Relaxed structures from a DFT study of CH3CH2C adsorbed on Si-terminated NiSi2(111)

They can include metastable forms and reference structures, such as a clean host or a free molecule. Learned potentials proposed many of the starting structures, and made any amorphous part.

A slab (C3H5Ni36Si72), relaxed in rev-vdW-DF2 with the first 54 atoms held:
116
Lattice="11.5344 0 0 -5.7672 9.9891 0 0 0 27.5" pbc="T T F"
Si 0 2.22 6
Si 3.845 2.22 6
Si 7.69 2.22 6
Si -1.922 5.55 6
Si 1.922 5.55 6
Si 5.767 5.55 6
Si -3.845 8.879 6
Si 0 8.879 6
Si 3.845 8.879 6
Ni 1.922 1.11 6.785
Ni 5.767 1.11 6.785
Ni 9.612 1.11 6.785
Ni 0 4.44 6.785
Ni 3.845 4.44 6.785
Ni 7.69 4.44 6.785
Ni -1.922 7.769 6.785
Ni 1.922 7.769 6.785
Ni 5.767 7.769 6.785
Si 0 0 7.57
Si 3.845 0 7.57
Si 7.69 0 7.57
Si -1.922 3.33 7.57
Si 1.922 3.33 7.57
Si 5.767 3.33 7.57
Si -3.845 6.659 7.57
Si 0 6.659 7.57
Si 3.845 6.659 7.57
Si 1.922 1.11 9.139
Si 5.767 1.11 9.139
Si 9.612 1.11 9.139
Si 0 4.44 9.139
Si 3.845 4.44 9.139
Si 7.69 4.44 9.139
Si -1.922 7.769 9.139
Si 1.922 7.769 9.139
Si 5.767 7.769 9.139
Ni 0 0 9.924
Ni 3.845 0 9.924
Ni 7.69 0 9.924
Ni -1.922 3.33 9.924
Ni 1.922 3.33 9.924
Ni 5.767 3.33 9.924
Ni -3.845 6.659 9.924
Ni 0 6.659 9.924
Ni 3.845 6.659 9.924
Si 0 2.22 10.709
Si 3.845 2.22 10.709
Si 7.69 2.22 10.709
Si -1.922 5.55 10.709
Si 1.922 5.55 10.709
Si 5.767 5.55 10.709
Si -3.845 8.879 10.709
Si 0 8.879 10.709
Si 3.845 8.879 10.709
Si -1.889 3.299 12.275
Si 1.958 3.31 12.278
Si 5.796 3.318 12.276
Si -3.815 6.644 12.269
Si 0.043 6.646 12.274
Si 3.877 6.667 12.276
Si -1.898 9.97 12.275
Si 1.944 9.977 12.27
Si 5.778 9.958 12.277
Ni 0.033 2.174 13.044
Ni -1.885 5.529 13.042
Ni 1.978 5.545 13.041
Ni 3.884 2.197 13.059
Ni 7.717 2.202 13.055
Ni 5.801 5.546 13.062
Ni -3.823 8.852 13.065
Ni 0.028 8.864 13.055
Ni 3.841 8.881 13.122
Si 0.062 4.406 13.789
Si 3.884 4.428 13.849
Si 7.721 4.424 13.844
Si 1.953 1.083 13.853
Si 5.811 1.083 13.869
Si 9.636 1.12 13.929
Si -1.891 7.749 13.85
Si 1.924 7.743 13.928
Si 5.776 7.766 13.874
Si 0.042 2.154 15.437
Si 3.895 2.189 15.426
Si 7.707 2.2 15.449
Si -1.848 5.507 15.37
Si 2 5.545 15.437
Si 5.833 5.556 15.445
Si -3.816 8.818 15.45
Si 0.024 8.87 15.45
Si 3.82 8.893 15.522
Ni 0.172 4.341 16.033
Ni 3.937 4.424 16.146
Ni 7.762 4.438 16.14
Ni 1.979 1.037 16.154
Ni 5.788 1.096 16.17
Ni -1.884 7.703 16.15
Ni 5.757 7.776 16.177
Ni 9.63 1.173 16.267
Ni 1.877 7.721 16.263
Si 2.052 3.255 16.835
Si 0.022 0.006 16.915
Si 5.846 3.323 16.881
Si -3.83 6.647 16.925
Si 3.853 6.635 16.913
Si -1.877 9.923 16.883
Si 1.932 9.981 16.95
Si -1.8 3.581 17.079
Si -0.173 6.405 17.111
C -0.564 4.737 17.971
H 2.081 5.018 19.074
H 0.249 3.261 19.34
C 0.017 4.343 19.32
C 1.237 5.141 19.773
H 1.006 6.217 19.832
H -0.792 4.482 20.062
H 1.576 4.811 20.766

A slab (C3H5Ni36Si72), relaxed in rev-vdW-DF2 with the first 54 atoms held:
116
Lattice="11.5344 0 0 -5.7672 9.9891 0 0 0 27.5" pbc="T T F"
Si 0 2.22 6
Si 3.845 2.22 6
Si 7.69 2.22 6
Si -1.922 5.55 6
Si 1.922 5.55 6
Si 5.767 5.55 6
Si -3.845 8.879 6
Si 0 8.879 6
Si 3.845 8.879 6
Ni 1.922 1.11 6.785
Ni 5.767 1.11 6.785
Ni 9.612 1.11 6.785
Ni 0 4.44 6.785
Ni 3.845 4.44 6.785
Ni 7.69 4.44 6.785
Ni -1.922 7.769 6.785
Ni 1.922 7.769 6.785
Ni 5.767 7.769 6.785
Si 0 0 7.57
Si 3.845 0 7.57
Si 7.69 0 7.57
Si -1.922 3.33 7.57
Si 1.922 3.33 7.57
Si 5.767 3.33 7.57
Si -3.845 6.659 7.57
Si 0 6.659 7.57
Si 3.845 6.659 7.57
Si 1.922 1.11 9.139
Si 5.767 1.11 9.139
Si 9.612 1.11 9.139
Si 0 4.44 9.139
Si 3.845 4.44 9.139
Si 7.69 4.44 9.139
Si -1.922 7.769 9.139
Si 1.922 7.769 9.139
Si 5.767 7.769 9.139
Ni 0 0 9.924
Ni 3.845 0 9.924
Ni 7.69 0 9.924
Ni -1.922 3.33 9.924
Ni 1.922 3.33 9.924
Ni 5.767 3.33 9.924
Ni -3.845 6.659 9.924
Ni 0 6.659 9.924
Ni 3.845 6.659 9.924
Si 0 2.22 10.709
Si 3.845 2.22 10.709
Si 7.69 2.22 10.709
Si -1.922 5.55 10.709
Si 1.922 5.55 10.709
Si 5.767 5.55 10.709
Si -3.845 8.879 10.709
Si 0 8.879 10.709
Si 3.845 8.879 10.709
Si -1.897 3.306 12.276
Si 1.958 3.309 12.275
Si 5.798 3.313 12.268
Si 0.029 6.627 12.272
Si -3.803 6.652 12.274
Si 3.863 6.653 12.274
Si -5.736 9.978 12.279
Si -1.868 9.964 12.277
Si 1.929 9.96 12.276
Ni 5.799 5.539 13.038
Ni -3.786 8.876 13.04
Ni 3.853 8.879 13.041
Ni 0.034 2.211 13.057
Ni 3.893 2.199 13.064
Ni 7.707 2.195 13.063
Ni -1.891 5.523 13.057
Ni 1.956 5.527 13.059
Ni 0.033 8.815 13.123
Si 3.884 4.419 13.85
Si 7.719 4.42 13.846
Si 5.801 7.784 13.782
Si 1.966 1.092 13.852
Si 5.8 1.061 13.874
Si 9.64 1.094 13.852
Si 0.036 4.433 13.87
Si -1.91 7.724 13.93
Si 1.98 7.726 13.934
Si 0.053 2.193 15.425
Si 3.936 2.194 15.449
Si 7.703 2.192 15.449
Si 5.819 5.549 15.367
Si -3.756 8.864 15.435
Si 3.859 8.864 15.436
Si -1.865 5.492 15.454
Si 1.969 5.491 15.452
Si 0.052 8.77 15.526
Ni 5.819 7.882 16.019
Ni 3.936 4.424 16.149
Ni 7.705 4.421 16.146
Ni 5.82 1.015 16.178
Ni 2.01 1.111 16.151
Ni 9.63 1.11 16.152
Ni 0.052 4.379 16.17
Ni -1.933 7.67 16.27
Ni 2.039 7.669 16.272
Si 0.051 0.065 16.836
Si -1.906 3.321 16.884
Si 2.008 3.322 16.885
Si 5.818 3.271 16.927
Si -1.889 9.924 16.915
Si 1.99 9.923 16.917
Si 0.052 6.588 16.953
Si 4.183 6.56 17.096
Si 7.444 6.558 17.1
C 5.811 7.085 17.949
C 5.807 7.818 19.28
H -4.838 8.468 19.373
H 4.928 8.485 19.358
H 4.891 6.18 20.391
H 6.668 6.16 20.405
C 5.786 6.818 20.442
H 5.785 7.341 21.41
